Relaxed point defects in Ti12ZnCo13Al33 (P4/mmm)

Each is one defect in a periodic cell, named by the atoms that it adds and removes. Nearby atoms may have rearranged, and its site needn't be the most stable one. Unless it was free, the lattice is the bulk crystal's, which may come from another functional.

One interstitial H atom (Al33Co13HTi12Zn), relaxed in r2SCAN with the lattice free:
60
Lattice="8.3114 0 0 0 8.3114 0 0 0 11.7855" pbc="T T T"
Al 4.158 2.16 1.363
Al 2.156 4.162 1.363
Al 6.16 4.162 1.363
Al 4.158 6.164 1.363
Al 2.686 0.006 1.85
Al 5.629 0.006 1.85
Al 0.002 2.69 1.85
Al 0.002 5.634 1.85
Ti 0.002 0.006 2.036
Co 2.063 2.067 2.937
Co 6.253 2.067 2.937
Co 2.063 6.257 2.937
Co 6.253 6.257 2.937
Ti 4.158 4.162 3.317
Al 4.158 1.583 4.02
Al 1.579 4.162 4.02
Al 6.737 4.162 4.02
Al 4.158 6.741 4.02
Al 2.052 0.006 4.368
Al 6.263 0.006 4.368
Al 0.002 2.057 4.368
Al 0.002 6.268 4.368
Zn 0.002 0.006 5.884
Co 4.158 0.006 5.884
Ti 2.366 2.37 5.884
Ti 5.95 2.37 5.884
Co 0.002 4.162 5.884
Al 4.158 4.162 5.884
Ti 2.366 5.954 5.884
Ti 5.95 5.954 5.884
Al 2.052 0.006 7.399
Al 6.263 0.006 7.399
Al 0.002 2.057 7.399
Al 0.002 6.268 7.399
Al 4.158 1.583 7.747
Al 1.579 4.162 7.747
Al 6.737 4.162 7.747
Al 4.158 6.741 7.747
Ti 4.158 4.162 8.45
Co 2.063 2.067 8.83
Co 6.253 2.067 8.83
Co 2.063 6.257 8.83
Co 6.253 6.257 8.83
Ti 0.002 0.006 9.731
Al 2.686 0.006 9.917
Al 5.629 0.006 9.917
Al 0.002 2.69 9.917
Al 0.002 5.634 9.917
Al 4.158 2.16 10.404
Al 2.156 4.162 10.404
Al 6.16 4.162 10.404
Al 4.158 6.164 10.404
H 0.002 0.006 11.776
Co 4.158 0.006 11.776
Ti 1.553 1.557 11.776
Ti 6.763 1.557 11.776
Co 0.002 4.162 11.776
Co 4.158 4.162 11.776
Ti 1.553 6.767 11.776
Ti 6.763 6.767 11.776
